Relaxed structures from a DFT study of a regular Si-Si bond near the interface of Si4O5N2 on Si(001)

They can include metastable forms and reference structures, such as a clean host or a free molecule. Learned potentials proposed many of the starting structures, and made any amorphous part.

A reaction's end (H8N22O54Si154), relaxed in r2SCAN:
238
Lattice="11.5491 0 0 0 11.5491 0 -0.5436 -0.5228 28.8671" pbc="T T T"
O 10.912 7.293 0.162
O 3.305 11.324 0.322
O 0.397 11.351 0.298
Si 10.303 11.418 0.497
Si 9.299 3.843 0.567
O 5.151 6.024 0.59
Si 4.574 7.535 0.65
Si 4.948 11.252 0.623
Si 2.197 3.558 0.652
Si 5.197 3.283 0.824
Si 9.468 7.448 1.003
Si 2.273 7.587 1.011
Si 1.847 11.351 1.118
Si 9.562 1.789 1.809
O 5.556 8.072 1.836
Si 5.472 5.235 2.035
Si 1.793 5.525 2.019
Si 9.552 9.58 1.958
Si 5.487 1.457 2.133
Si 1.838 1.827 2.23
Si 9.378 5.516 2.227
Si 5.535 9.663 2.284
Si 1.818 9.422 2.375
Si 7.584 1.72 3.261
Si 11.353 1.858 3.409
Si 7.39 5.603 3.416
Si 11.403 5.558 3.425
Si 7.617 9.652 3.388
Si 3.649 5.559 3.503
Si 11.339 9.454 3.511
Si 3.698 1.723 3.628
Si 3.689 9.565 3.736
Si 7.496 3.648 4.733
Si 7.498 7.609 4.703
Si 7.583 -0.067 4.817
Si 11.354 7.497 4.81
Si 11.362 11.447 4.781
Si 3.699 3.685 4.913
Si 11.378 3.702 4.857
Si 3.698 7.512 4.871
Si 3.641 11.446 5.049
Si 9.406 7.531 6.135
Si 9.477 -0.107 6.191
Si 1.745 3.682 6.235
Si 5.643 3.671 6.214
Si 9.414 3.699 6.162
Si 1.734 7.533 6.185
Si 5.639 7.555 6.183
Si 5.657 11.425 6.22
Si 1.667 11.434 6.252
Si 9.418 5.628 7.54
Si 1.708 9.474 7.534
Si 9.444 9.477 7.509
Si 1.723 1.78 7.611
Si 5.625 1.766 7.593
Si 9.454 1.792 7.57
Si 1.744 5.627 7.576
Si 5.648 5.625 7.551
Si 5.617 9.481 7.55
Si 3.679 1.753 8.92
Si 7.536 1.759 8.943
Si 3.697 5.633 8.914
Si 7.533 5.63 8.949
Si 11.354 5.631 8.925
Si 3.648 9.496 8.87
Si 7.537 9.489 8.909
Si 11.357 9.485 8.903
Si 11.365 1.779 8.958
Si -0.175 -0.161 10.312
Si 3.659 -0.168 10.283
Si 7.524 -0.16 10.32
Si -0.175 3.696 10.294
Si 3.684 3.678 10.26
Si 7.521 3.682 10.277
Si -0.174 7.587 10.272
Si 3.66 7.596 10.253
Si 7.531 7.583 10.28
Si 9.437 3.645 11.618
Si 1.771 3.66 11.636
Si 5.597 3.686 11.63
Si 9.463 7.607 11.629
Si 5.583 7.661 11.61
Si 1.764 -0.17 11.687
Si 5.564 -0.16 11.663
Si 9.456 -0.155 11.683
Si 1.748 7.561 11.655
Si 9.481 5.615 12.842
Si 5.536 5.696 12.849
Si 5.562 1.759 13.019
Si 1.756 5.589 12.964
Si 1.746 1.757 13.06
Si 9.443 1.761 13.057
Si 1.804 9.463 13.081
Si 5.615 9.524 13.112
Si 9.449 9.495 13.075
Si 7.516 5.775 14.042
Si -0.214 5.44 14.25
Si 3.694 5.675 14.313
Si -0.184 1.709 14.442
Si 7.48 1.725 14.384
Si 3.673 1.813 14.44
Si -0.152 9.42 14.401
Si 3.713 9.459 14.53
Si 7.556 9.625 14.515
Si 7.328 3.86 15.289
Si -0.124 7.364 15.531
Si 7.53 7.548 15.59
Si -0.184 -0.237 15.812
Si 3.735 -0.1 15.821
Si -0.265 3.614 15.836
Si 3.61 3.809 15.752
Si 3.733 7.474 15.88
Si 7.621 -0.016 16.061
Si 9.067 3.859 16.751
Si 5.623 4.446 16.803
Si 9.487 7.085 16.777
Si 5.782 6.8 16.95
Si 1.684 6.878 16.936
Si 1.747 0.172 17.031
H 1.727 1.67 17.043
Si 1.699 4.37 17.07
Si 5.579 -0.044 17.317
N 9.287 5.429 17.414
Si 9.681 -0.04 17.48
O 8.304 2.759 17.784
O 1.367 7.843 18.237
O 5.359 10.108 18.216
N 5.651 1.341 18.437
O 6.042 3.952 18.351
N 9.772 7.634 18.418
O 10.242 1.118 18.536
O 6.299 6.982 18.502
O 9.476 10.234 18.466
Si 6.903 2.597 18.611
O 1.966 3.694 18.551
Si 9.701 6.005 18.95
Si 1.841 -0.057 19.368
Si 9.387 8.935 19.427
O 11.133 5.44 19.461
N 3.558 -0.106 19.623
O 3.41 8.665 19.573
Si 4.425 9.937 19.56
H 3.999 5.278 19.667
Si 1.8 8.373 19.695
Si 4.539 1.318 19.799
H 3.906 6.009 19.759
Si 7.14 7.062 19.888
Si 10.863 1.319 20.042
N 1.041 1.48 19.962
Si 1.915 3.033 20.035
N 7.8 8.665 20.019
O 7.404 2.318 20.116
N 8.484 5.921 20.126
N 1.181 9.989 20.062
N 3.481 2.524 20.573
O 1.348 7.103 20.688
O 7.556 -0.302 20.812
Si 0.441 5.698 20.821
O 10.37 9.022 20.77
O 5.411 9.702 20.82
O 10.595 -0.009 20.916
O 10.143 2.502 20.895
H 6.143 6.837 20.934
O 1.318 4.289 20.978
Si 7.016 9.743 21.075
Si 7.047 1.184 21.242
Si -0.108 10.193 21.189
N 5.367 1.16 21.352
Si 9.011 5.644 21.734
N 10.745 5.866 22.032
H 2.899 0.526 22.094
Si 3.878 1.615 22.08
O 8.62 4.155 22.229
Si 9.252 2.673 22.265
O 7.998 1.65 22.464
O 8.096 6.694 22.561
O 7.318 9.272 22.61
O 0.536 10.376 22.677
Si 7.228 7.817 23.322
O 5.64 7.43 23.368
O 10.181 2.452 23.56
O 3.946 2.053 23.651
H 1.247 4.721 23.742
Si 10.958 6.163 23.72
O 10.8 7.749 24.071
Si 1.008 10.895 24.167
H 7.073 4.383 24.336
N 0.859 5.463 24.31
O 3.226 8.096 24.337
O 2.517 -0.065 24.372
O 9.645 5.537 24.462
O 0.058 0.562 24.633
Si 4.706 7.516 24.688
Si 3.582 1.044 24.918
Si 10.488 1.677 24.941
N 7.834 7.751 24.924
N 0.877 9.489 25.129
N 7.107 4.955 25.168
Si 8.382 6.088 25.32
Si 10.904 8.759 25.343
O 4.917 0.276 25.421
O 4.598 6.031 25.373
O 9.789 9.921 25.428
Si 2.196 8.507 25.544
O 9.208 0.93 25.597
N 5.377 8.623 25.822
O 10.999 2.795 25.978
Si 1.348 5.553 25.965
Si 7.058 8.835 26.037
N 7.272 10.558 26.023
O 3.029 1.953 26.137
Si 5.731 5.148 26.166
O 1.809 7.081 26.215
Si 8.9 11.023 26.239
O 2.476 4.473 26.394
Si 5.933 -0.076 26.654
O 10.877 7.919 26.72
O 2.958 9.385 26.655
N 5.096 3.675 26.793
N 8.867 6.158 26.946
Si 3.402 3.291 27.014
N 0.005 5.261 27.009
Si 4.453 9.106 27.173
O 6.492 1.303 27.301
Si -0.395 3.622 27.35
O 6.291 6.039 27.415
Si 10.457 6.515 27.425
O 7.453 8.386 27.555
O 9.228 11.018 27.831
Si 6.08 2.757 27.926
Si 7.623 6.799 27.949
N 5.1 10.543 27.881
O 0.724 2.833 28.197
O 4.374 7.891 28.22
O 9.892 3.601 28.325
O 7.433 3.452 28.475
H 1.209 7.31 28.524
N 3.191 2.989 28.73

A reaction's end (H8N22O54Si154), relaxed in r2SCAN:
238
Lattice="11.5491 0 0 0 11.5491 0 -0.5436 -0.5228 28.8671" pbc="T T T"
O 10.91 7.294 0.171
O 3.306 11.33 0.328
O 0.397 11.355 0.299
Si 10.303 11.424 0.505
Si 9.295 3.846 0.554
O 5.144 6.03 0.586
Si 4.949 11.263 0.629
Si 2.188 3.564 0.657
Si 4.571 7.542 0.651
Si 5.182 3.285 0.821
Si 9.467 7.455 1.011
Si 2.272 7.59 1.013
Si 1.847 11.356 1.121
Si 9.565 1.796 1.808
O 5.56 8.075 1.833
Si 5.47 5.238 2.028
Si 1.797 5.53 2.022
Si 9.558 9.585 1.964
Si 5.488 1.464 2.135
Si 1.84 1.83 2.232
Si 9.387 5.514 2.22
Si 5.541 9.666 2.282
Si 1.822 9.425 2.375
Si 7.589 1.722 3.258
Si 11.357 1.861 3.408
Si 7.394 5.599 3.405
Si 11.409 5.559 3.422
Si 7.622 9.652 3.387
Si 3.654 5.562 3.502
Si 11.345 9.455 3.512
Si 3.7 1.725 3.628
Si 3.695 9.566 3.733
Si 7.504 3.649 4.728
Si 7.507 7.605 4.695
Si 7.59 -0.066 4.813
Si 11.364 7.497 4.806
Si 11.372 11.448 4.777
Si 3.707 3.687 4.91
Si 11.387 3.704 4.854
Si 3.706 7.513 4.868
Si 3.649 11.447 5.046
Si 9.417 7.527 6.126
Si 9.488 -0.109 6.183
Si 1.755 3.681 6.23
Si 5.652 3.67 6.208
Si 9.424 3.699 6.153
Si 1.744 7.53 6.18
Si 5.65 7.552 6.176
Si 1.676 11.433 6.248
Si 5.666 11.424 6.214
Si 5.66 5.623 7.544
Si 9.432 5.626 7.531
Si 1.721 9.471 7.526
Si 5.631 9.478 7.541
Si 9.46 9.473 7.496
Si 1.737 1.779 7.606
Si 5.637 1.765 7.585
Si 9.471 1.791 7.557
Si 1.756 5.625 7.572
Si 3.693 1.751 8.914
Si 7.554 1.756 8.924
Si 11.378 1.777 8.95
Si 3.711 5.628 8.908
Si 7.548 5.625 8.937
Si 11.366 5.626 8.919
Si 3.662 9.49 8.86
Si 7.556 9.484 8.893
Si 11.371 9.48 8.893
Si 3.678 7.591 10.244
Si -0.157 -0.166 10.3
Si 3.677 -0.173 10.271
Si 7.552 -0.162 10.295
Si -0.16 3.691 10.289
Si 3.701 3.674 10.256
Si 7.542 3.674 10.259
Si -0.157 7.582 10.263
Si 7.552 7.579 10.263
Si 5.597 -0.169 11.629
Si 9.449 3.637 11.609
Si 1.786 3.656 11.632
Si 5.624 3.673 11.614
Si 1.765 7.554 11.644
Si 9.479 7.603 11.616
Si 5.607 7.652 11.592
Si 1.781 -0.174 11.676
Si 9.476 -0.159 11.67
Si 9.496 5.61 12.827
Si 5.573 5.684 12.827
Si 5.594 1.737 12.991
Si 9.461 1.753 13.049
Si 1.773 5.585 12.959
Si 1.763 1.75 13.054
Si 1.821 9.458 13.065
Si 5.652 9.524 13.079
Si 9.466 9.491 13.062
Si 7.544 5.768 14.043
Si -0.206 5.444 14.239
Si 3.733 5.655 14.279
Si -0.169 1.712 14.439
Si 7.496 1.695 14.374
Si 3.71 1.784 14.408
Si -0.138 9.417 14.385
Si 3.752 9.47 14.48
Si 7.576 9.611 14.507
Si 7.367 3.833 15.261
Si -0.099 7.366 15.519
Si 7.574 7.542 15.599
Si 3.697 3.772 15.706
Si -0.181 -0.241 15.801
Si 3.752 -0.117 15.804
Si -0.223 3.626 15.831
Si 3.84 7.489 15.796
Si 7.624 -0.044 16.064
Si 9.079 3.828 16.747
Si 5.677 4.441 16.779
Si 1.821 6.899 16.808
Si 9.509 7.059 16.809
Si 5.819 6.793 16.938
Si 1.758 0.165 17.004
H 1.755 1.665 17.021
Si 1.819 4.359 17.001
Si 5.576 -0.073 17.323
N 9.203 5.403 17.424
Si 9.683 -0.086 17.479
H 0.097 5.778 17.672
O 8.305 2.726 17.772
H 0.045 6.451 17.989
O 1.52 7.91 18.097
O 5.333 10.085 18.228
O 6.053 3.935 18.33
N 5.645 1.32 18.434
O 9.502 10.161 18.44
O 10.213 1.071 18.545
O 1.986 3.739 18.529
O 6.224 6.99 18.521
N 9.76 7.555 18.482
Si 6.901 2.576 18.603
Si 9.555 5.921 18.995
Si 1.827 -0.069 19.337
Si 9.377 8.897 19.447
N 3.539 -0.12 19.625
O 10.867 5.199 19.627
Si 1.79 8.351 19.625
Si 4.407 9.922 19.584
O 3.406 8.641 19.653
Si 4.524 1.306 19.791
N 1.027 1.481 19.92
Si 7.052 7.086 19.915
Si 10.851 1.302 20.04
Si 1.906 3.035 20
N 7.776 8.666 20.023
N 1.149 9.962 20.005
O 7.391 2.317 20.114
N 8.342 5.906 20.166
O 1.226 7.037 20.513
N 3.465 2.519 20.554
O 7.554 -0.295 20.81
Si 0.342 5.635 20.816
O 10.35 9.01 20.792
O 5.406 9.72 20.839
O 10.611 -0.024 20.926
O 10.12 2.47 20.901
O 1.288 4.271 20.958
H 6.044 6.925 20.962
Si 7.011 9.754 21.084
Si 7.03 1.186 21.243
Si -0.102 10.17 21.175
N 5.348 1.156 21.347
Si 8.959 5.643 21.754
H 2.87 0.536 22.087
Si 3.857 1.618 22.069
N 10.701 5.887 22.062
O 8.602 4.144 22.236
Si 9.234 2.662 22.269
O 7.972 1.649 22.471
O 8.059 6.691 22.595
O 7.32 9.283 22.618
O 0.573 10.347 22.653
Si 7.21 7.835 23.341
O 5.621 7.458 23.382
O 3.932 2.058 23.64
O 10.163 2.455 23.564
H 1.212 4.73 23.749
Si 10.931 6.181 23.74
O 10.771 7.765 24.089
Si 1.008 10.888 24.149
N 0.842 5.484 24.314
O 3.21 8.111 24.348
O 2.512 -0.063 24.371
H 7.063 4.39 24.356
O 9.627 5.545 24.488
O 0.042 0.551 24.59
Si 4.69 7.536 24.703
Si 3.573 1.052 24.912
Si 10.492 1.675 24.935
N 7.817 7.768 24.942
N 0.865 9.497 25.132
N 7.09 4.971 25.183
Si 8.364 6.104 25.337
O 4.91 0.291 25.42
O 4.583 6.052 25.388
Si 10.892 8.773 25.359
O 9.777 9.933 25.445
O 9.215 0.943 25.615
Si 2.181 8.516 25.556
N 5.363 8.646 25.832
O 11.037 2.788 25.962
Si 1.334 5.562 25.968
N 7.265 10.575 26.032
O 3.02 1.964 26.129
Si 7.045 8.854 26.054
Si 5.715 5.166 26.179
O 1.797 7.089 26.225
Si 8.893 11.037 26.252
O 2.46 4.48 26.395
Si 5.924 -0.059 26.656
O 10.872 7.929 26.735
O 2.94 9.397 26.668
N 5.082 3.69 26.797
Si 3.389 3.299 27.012
N -0.011 5.264 27.01
N 8.853 6.177 26.96
Si 4.438 9.126 27.181
O 6.487 1.321 27.298
Si -0.402 3.62 27.337
O 6.279 6.056 27.427
Si 10.447 6.522 27.433
O 7.435 8.404 27.573
O 9.218 11.027 27.844
Si 6.065 2.77 27.929
N 5.09 10.563 27.883
Si 7.611 6.816 27.964
O 0.702 2.843 28.214
O 4.365 7.909 28.227
O 9.856 3.577 28.273
O 7.407 3.47 28.497
H 1.206 7.31 28.526
N 3.177 2.991 28.726

A reaction's end (H8N22O54Si154), relaxed in r2SCAN:
238
Lattice="11.5491 0 0 0 11.5491 0 -0.5436 -0.5228 28.8671" pbc="T T T"
O 10.913 7.301 0.157
O 0.398 11.335 0.29
O 3.309 11.311 0.32
Si 10.303 11.413 0.486
Si 2.2 3.548 0.627
Si 9.301 3.844 0.576
O 5.16 6.016 0.585
Si 4.578 7.526 0.646
Si 4.952 11.246 0.621
Si 5.207 3.28 0.812
Si 9.468 7.44 0.998
Si 2.277 7.574 1.007
Si 1.848 11.336 1.111
Si 9.563 1.779 1.804
O 5.56 8.062 1.831
Si 5.475 5.226 2.031
Si 1.791 5.507 2.005
Si 9.551 9.572 1.952
Si 5.49 1.452 2.124
Si 1.838 1.816 2.213
Si 9.37 5.511 2.232
Si 5.537 9.653 2.282
Si 1.82 9.408 2.37
Si 7.586 1.704 3.257
Si 11.357 1.841 3.401
Si 11.404 5.538 3.415
Si 7.385 5.591 3.42
Si 7.618 9.636 3.386
Si 3.645 5.538 3.493
Si 11.339 9.436 3.503
Si 3.697 1.708 3.616
Si 3.69 9.547 3.732
Si 7.498 3.629 4.731
Si 7.497 7.592 4.703
Si 7.584 -0.084 4.815
Si 11.358 7.475 4.798
Si 11.366 11.428 4.774
Si 3.7 3.665 4.907
Si 11.381 3.682 4.85
Si 3.697 7.489 4.861
Si 3.644 11.431 5.042
Si 9.412 7.501 6.124
Si 5.644 3.645 6.211
Si 1.747 3.658 6.229
Si 9.418 3.675 6.157
Si 1.736 7.506 6.176
Si 5.636 7.527 6.176
Si 1.67 11.411 6.246
Si 5.659 11.402 6.218
Si 9.481 11.417 6.187
Si 5.649 5.599 7.548
Si 9.423 5.602 7.535
Si 1.711 9.445 7.523
Si 5.615 9.449 7.541
Si 9.452 9.443 7.496
Si 5.63 1.741 7.594
Si 1.725 1.755 7.607
Si 9.459 1.767 7.565
Si 1.746 5.602 7.571
Si 3.679 1.723 8.919
Si 7.545 1.73 8.943
Si 3.698 5.602 8.912
Si 7.537 5.597 8.944
Si 11.358 5.601 8.923
Si 7.543 9.439 8.887
Si 11.363 9.447 8.895
Si 3.648 9.459 8.862
Si 11.367 1.749 8.956
Si 3.685 3.647 10.26
Si -0.171 3.665 10.293
Si 7.53 3.656 10.281
Si 7.538 7.544 10.281
Si -0.166 7.553 10.274
Si 3.661 7.563 10.254
Si -0.171 11.349 10.3
Si 3.66 11.342 10.272
Si 7.536 11.334 10.285
Si 1.772 3.622 11.64
Si 9.448 3.619 11.627
Si 5.599 3.656 11.627
Si 5.585 7.621 11.607
Si 9.472 7.567 11.634
Si 5.586 11.335 11.622
Si 1.752 7.517 11.665
Si 1.764 11.328 11.678
Si 9.453 11.33 11.66
Si 9.508 5.586 12.87
Si 5.526 5.664 12.86
Si 1.747 1.704 13.045
Si 5.592 1.695 12.968
Si 9.423 1.696 13.014
Si 1.759 5.543 12.982
Si 1.805 9.42 13.09
Si 9.463 9.448 13.089
Si 5.628 9.495 13.097
Si 7.519 5.757 14.033
Si -0.189 5.393 14.303
Si 3.685 5.622 14.344
Si -0.217 1.592 14.382
Si 3.715 1.704 14.372
Si 7.48 1.694 14.369
Si -0.14 9.342 14.433
Si 3.732 9.423 14.516
Si 7.558 9.604 14.515
Si 7.327 3.837 15.266
Si -0.1 7.304 15.624
Si 7.515 7.526 15.585
Si 3.71 3.659 15.673
Si 3.735 -0.15 15.828
Si 11.207 3.462 15.764
Si -0.179 11.251 15.822
Si 3.73 7.464 15.881
Si 7.621 -0.028 16.059
H 1.603 5.341 16.594
Si 9.047 3.841 16.741
Si 5.636 4.427 16.796
Si 9.463 7.079 16.781
Si 1.714 3.864 16.876
H 1.736 1.644 16.976
Si 5.769 6.786 16.952
Si 1.743 0.135 17.051
Si 1.717 7.268 17.137
Si 5.578 -0.043 17.324
N 9.255 5.413 17.402
Si 9.682 -0.041 17.479
O 8.304 2.738 17.774
O 1.301 8.57 18.095
H 2.028 6.315 18.231
O 5.346 10.127 18.245
O 6.059 3.958 18.347
N 5.652 1.356 18.429
N 9.731 7.629 18.429
O 10.255 1.124 18.526
O 1.987 3.671 18.483
O 6.273 6.975 18.508
O 9.444 10.242 18.467
Si 6.908 2.597 18.608
Si 9.648 5.992 18.941
Si 1.828 0.044 19.411
O 11.079 5.421 19.431
Si 9.363 8.949 19.433
N 3.551 -0.043 19.625
O 3.366 8.738 19.627
Si 4.403 9.987 19.587
Si 1.731 8.596 19.665
Si 4.541 1.367 19.794
Si 7.11 7.071 19.897
Si 10.845 1.388 20.037
N 1.024 1.57 19.973
Si 1.929 3.102 20.006
N 7.776 8.674 20.033
O 7.412 2.328 20.111
N 8.447 5.918 20.131
N 1.173 10.162 20.191
O 1.237 7.229 20.494
N 3.485 2.58 20.566
Si 0.423 5.779 20.739
O 7.547 -0.283 20.824
O 10.352 9.104 20.766
O 5.393 9.744 20.843
O 10.124 2.585 20.87
O 1.368 4.412 20.895
H 6.109 6.85 20.942
O 10.54 0.094 20.952
Si 6.999 9.764 21.087
Si 7.046 1.208 21.246
Si -0.169 10.298 21.241
N 5.364 1.205 21.349
Si 9.015 5.672 21.73
N 10.759 5.918 21.999
H 2.877 0.586 22.083
Si 3.874 1.661 22.074
Si 9.257 2.704 22.263
O 8.636 4.192 22.262
O 7.999 1.686 22.461
O 8.105 6.731 22.551
O 7.311 9.299 22.621
O 0.415 10.451 22.753
Si 7.232 7.839 23.324
O 5.646 7.443 23.367
O 10.205 2.434 23.538
O 3.955 2.075 23.651
H 1.301 4.791 23.706
Si 10.974 6.195 23.696
O 10.816 7.778 24.056
Si 0.988 10.936 24.215
H 7.084 4.401 24.314
N 0.867 5.486 24.299
O 3.229 8.105 24.337
O 2.511 -0.043 24.358
O 9.662 5.568 24.442
O 0.081 0.61 24.745
Si 4.709 7.522 24.685
Si 3.584 1.056 24.91
N 7.843 7.763 24.923
Si 10.468 1.701 24.954
N 0.884 9.509 25.147
N 7.121 4.964 25.153
Si 8.396 6.099 25.308
Si 10.909 8.777 25.337
O 4.911 0.276 25.416
O 4.606 6.032 25.36
O 9.793 9.94 25.417
Si 2.202 8.521 25.546
O 9.178 0.941 25.576
N 5.382 8.621 25.824
O 10.912 2.849 25.986
Si 1.355 5.567 25.957
Si 7.062 8.837 26.04
N 7.27 10.558 26.02
O 3.032 1.965 26.129
Si 5.742 5.151 26.151
O 1.816 7.095 26.216
Si 8.895 11.034 26.228
O 2.486 4.487 26.383
Si 5.929 -0.077 26.649
O 10.873 7.932 26.712
O 2.969 9.395 26.656
N 5.107 3.68 26.781
N 8.876 6.159 26.935
Si 3.41 3.301 27.003
N 0.016 5.28 27.006
Si 4.459 9.104 27.175
O 6.49 1.302 27.291
Si -0.397 3.648 27.358
O 6.298 6.038 27.405
Si 10.462 6.528 27.419
O 7.46 8.384 27.555
O 9.233 11.031 27.82
Si 6.092 2.76 27.914
Si 7.631 6.794 27.941
N 5.107 10.54 27.881
O 0.742 2.834 28.157
O 4.375 7.886 28.218
O 7.462 3.439 28.444
O 9.934 3.647 28.39
H 1.215 7.301 28.52
N 3.201 2.989 28.718

A reaction's end (H8N22O54Si154), relaxed in r2SCAN:
238
Lattice="11.5491 0 0 0 11.5491 0 -0.5436 -0.5228 28.8671" pbc="T T T"
O 10.91 7.294 0.17
O 3.306 11.33 0.328
O 0.397 11.355 0.299
Si 10.303 11.424 0.505
Si 9.295 3.846 0.554
O 5.144 6.03 0.586
Si 4.948 11.263 0.629
Si 2.188 3.564 0.657
Si 4.571 7.542 0.651
Si 5.182 3.285 0.821
Si 9.467 7.455 1.011
Si 2.272 7.59 1.012
Si 1.846 11.355 1.12
Si 9.564 1.796 1.807
O 5.559 8.075 1.833
Si 5.47 5.238 2.028
Si 1.796 5.529 2.022
Si 9.558 9.585 1.964
Si 5.488 1.464 2.134
Si 1.84 1.83 2.232
Si 9.386 5.514 2.219
Si 5.541 9.666 2.282
Si 1.822 9.425 2.375
Si 7.589 1.722 3.258
Si 11.357 1.86 3.408
Si 7.395 5.599 3.405
Si 11.409 5.558 3.422
Si 7.621 9.652 3.387
Si 3.654 5.562 3.501
Si 11.345 9.455 3.512
Si 3.7 1.725 3.628
Si 3.694 9.566 3.733
Si 7.504 3.649 4.727
Si 7.507 7.604 4.695
Si 7.59 -0.066 4.813
Si 11.364 7.496 4.806
Si 11.372 11.448 4.777
Si 3.707 3.687 4.909
Si 11.387 3.703 4.853
Si 3.706 7.513 4.868
Si 3.649 11.446 5.046
Si 9.417 7.527 6.126
Si 9.488 -0.109 6.183
Si 1.755 3.681 6.23
Si 5.653 3.67 6.208
Si 9.424 3.699 6.153
Si 1.744 7.53 6.18
Si 5.65 7.552 6.175
Si 1.676 11.433 6.248
Si 5.666 11.424 6.214
Si 5.661 5.623 7.543
Si 9.432 5.625 7.531
Si 1.721 9.471 7.526
Si 5.631 9.478 7.541
Si 9.46 9.473 7.496
Si 1.737 1.779 7.606
Si 5.637 1.765 7.585
Si 9.471 1.791 7.557
Si 1.757 5.624 7.572
Si 3.693 1.751 8.914
Si 7.555 1.756 8.924
Si 11.378 1.777 8.95
Si 3.712 5.627 8.908
Si 7.548 5.625 8.937
Si 11.367 5.626 8.919
Si 3.662 9.49 8.86
Si 7.556 9.484 8.893
Si 11.371 9.48 8.893
Si 3.678 7.59 10.244
Si -0.156 -0.166 10.3
Si 3.677 -0.174 10.271
Si 7.552 -0.163 10.295
Si -0.16 3.691 10.289
Si 3.701 3.674 10.256
Si 7.542 3.674 10.259
Si -0.157 7.582 10.263
Si 7.552 7.579 10.263
Si 5.598 -0.169 11.628
Si 9.45 3.637 11.609
Si 1.786 3.656 11.632
Si 5.625 3.673 11.614
Si 1.766 7.554 11.644
Si 9.479 7.603 11.616
Si 5.607 7.651 11.592
Si 1.781 -0.174 11.676
Si 9.476 -0.159 11.67
Si 9.496 5.61 12.827
Si 5.574 5.684 12.828
Si 5.594 1.737 12.99
Si 9.461 1.753 13.049
Si 1.774 5.585 12.959
Si 1.764 1.75 13.054
Si 1.822 9.458 13.065
Si 5.652 9.524 13.079
Si 9.466 9.491 13.062
Si 7.544 5.768 14.043
Si -0.205 5.443 14.24
Si 3.734 5.655 14.28
Si -0.169 1.712 14.439
Si 7.497 1.695 14.374
Si 3.711 1.783 14.408
Si -0.137 9.417 14.385
Si 3.753 9.47 14.48
Si 7.577 9.611 14.507
Si 7.367 3.833 15.261
Si -0.099 7.366 15.519
Si 7.574 7.542 15.599
Si 3.698 3.772 15.706
Si -0.18 -0.241 15.801
Si 3.753 -0.117 15.804
Si -0.223 3.626 15.832
Si 3.841 7.49 15.796
Si 7.624 -0.044 16.064
Si 9.079 3.828 16.748
Si 5.677 4.44 16.779
Si 1.821 6.898 16.808
Si 9.509 7.059 16.809
Si 5.819 6.793 16.938
Si 1.759 0.165 17.004
H 1.756 1.665 17.021
Si 1.819 4.359 17.001
Si 5.576 -0.073 17.323
N 9.202 5.403 17.425
Si 9.683 -0.086 17.479
H 0.1 5.776 17.672
O 8.305 2.726 17.772
H 0.041 6.449 17.987
O 1.52 7.909 18.097
O 5.333 10.085 18.228
O 6.053 3.935 18.33
N 5.645 1.32 18.434
O 9.502 10.161 18.441
O 10.214 1.071 18.545
O 1.986 3.738 18.529
O 6.224 6.99 18.521
N 9.76 7.555 18.482
Si 6.901 2.576 18.603
Si 9.555 5.921 18.995
Si 1.827 -0.07 19.338
Si 9.377 8.897 19.447
N 3.539 -0.12 19.625
O 10.866 5.2 19.628
Si 1.79 8.35 19.625
Si 4.407 9.921 19.584
O 3.406 8.64 19.652
Si 4.524 1.305 19.791
N 1.027 1.48 19.92
Si 7.052 7.086 19.915
Si 10.851 1.302 20.04
Si 1.906 3.034 20
N 7.776 8.666 20.023
N 1.15 9.962 20.005
O 7.391 2.316 20.114
N 8.342 5.907 20.166
O 1.226 7.037 20.514
N 3.465 2.519 20.554
O 7.554 -0.296 20.81
Si 0.342 5.635 20.816
O 10.35 9.01 20.792
O 5.406 9.72 20.838
O 10.611 -0.024 20.926
O 10.12 2.469 20.902
O 1.288 4.271 20.958
H 6.043 6.925 20.962
Si 7.011 9.754 21.084
Si 7.03 1.186 21.243
Si -0.102 10.169 21.175
N 5.348 1.155 21.347
Si 8.959 5.643 21.754
H 2.87 0.536 22.087
Si 3.857 1.618 22.069
N 10.7 5.887 22.062
O 8.602 4.144 22.236
Si 9.233 2.662 22.269
O 7.972 1.649 22.471
O 8.058 6.69 22.595
O 7.32 9.283 22.618
O 0.573 10.346 22.653
Si 7.21 7.835 23.341
O 5.62 7.458 23.382
O 3.932 2.058 23.64
O 10.162 2.456 23.565
H 1.212 4.731 23.748
Si 10.93 6.181 23.74
O 10.771 7.765 24.089
Si 1.008 10.887 24.148
N 0.841 5.484 24.313
O 3.21 8.112 24.348
O 2.511 -0.063 24.37
H 7.063 4.39 24.356
O 9.627 5.545 24.488
O 0.041 0.55 24.588
Si 4.69 7.537 24.702
Si 3.572 1.052 24.912
Si 10.492 1.675 24.935
N 7.816 7.768 24.942
N 0.864 9.497 25.132
N 7.09 4.971 25.182
Si 8.363 6.104 25.337
O 4.909 0.291 25.42
O 4.583 6.052 25.387
Si 10.891 8.773 25.359
O 9.776 9.933 25.445
O 9.215 0.943 25.615
Si 2.18 8.517 25.556
N 5.362 8.646 25.832
O 11.039 2.787 25.962
Si 1.333 5.562 25.968
N 7.264 10.575 26.032
O 3.019 1.964 26.129
Si 7.044 8.854 26.053
Si 5.715 5.166 26.178
O 1.797 7.089 26.225
Si 8.892 11.037 26.252
O 2.46 4.48 26.395
Si 5.923 -0.059 26.655
O 10.872 7.929 26.735
O 2.94 9.396 26.668
N 5.082 3.69 26.797
Si 3.389 3.299 27.012
N -0.012 5.264 27.009
N 8.853 6.176 26.96
Si 4.437 9.125 27.181
O 6.487 1.321 27.298
Si -0.402 3.619 27.337
O 6.278 6.056 27.427
Si 10.446 6.521 27.432
O 7.435 8.404 27.572
O 9.217 11.026 27.844
Si 6.065 2.77 27.929
N 5.09 10.562 27.883
Si 7.61 6.816 27.964
O 0.701 2.843 28.214
O 4.365 7.909 28.227
O 9.855 3.576 28.272
O 7.407 3.47 28.496
H 1.206 7.309 28.526
N 3.177 2.991 28.726
